Relaxed point defects in LiPt (P-6m2)

Each is one defect in a periodic cell, named by the atoms that it adds and removes. Nearby atoms may have rearranged, and its site needn't be the most stable one. Unless it was free, the lattice is the bulk crystal's, which may come from another functional.

One Li vacancy (Li23Pt24), relaxed in r2SCAN:
47
Lattice="8.2212 4.7465 0 -8.2212 4.7465 0 2.7404 4.7465 8.3625" pbc="T T T"
Li -1.311 2.272 0.003
Li -4.101 2.367 0
Li 4.101 2.367 0
Li -5.598 4.746 0.003
Li -2.74 4.747 0.009
Li 0 4.758 0
Li -1.312 7.222 0.003
Pt -1.371 3.948 2.087
Pt 1.37 3.947 2.067
Pt -4.117 3.959 2.087
Pt 4.118 3.959 2.067
Pt -5.48 6.329 2.095
Pt -2.734 6.332 2.087
Pt 0 6.328 2.095
Pt 2.734 6.333 2.067
Pt 5.48 6.329 2.095
Pt 8.221 6.308 2.132
Pt -1.353 8.712 2.132
Pt 1.352 8.712 2.132
Li 2.74 4.747 4.139
Li 1.356 2.381 4.181
Li -2.74 4.747 4.181
Li 0.008 4.737 4.176
Li -4.107 7.132 4.176
Li -1.374 7.132 4.187
Li 1.384 7.128 4.181
Li 4.099 7.117 4.176
Li 6.863 7.117 4.187
Li -2.74 9.477 4.181
Li 0 9.493 4.223
Li 2.732 9.484 4.187
Pt 1.388 3.965 6.231
Pt 2.74 6.308 6.231
Pt -4.128 8.712 6.231
Pt -0.001 6.329 6.267
Pt 5.481 6.329 6.267
Pt -1.378 8.706 6.296
Pt 1.371 8.694 6.296
Pt 4.111 8.695 6.275
Pt 6.857 8.706 6.275
Pt 0.007 11.08 6.296
Pt 2.74 11.074 6.267
Pt 5.474 11.079 6.275
Li 4.052 7.019 8.36
Li 5.481 9.493 8.354
Li 8.338 9.492 8.36
Li 4.053 11.968 8.36
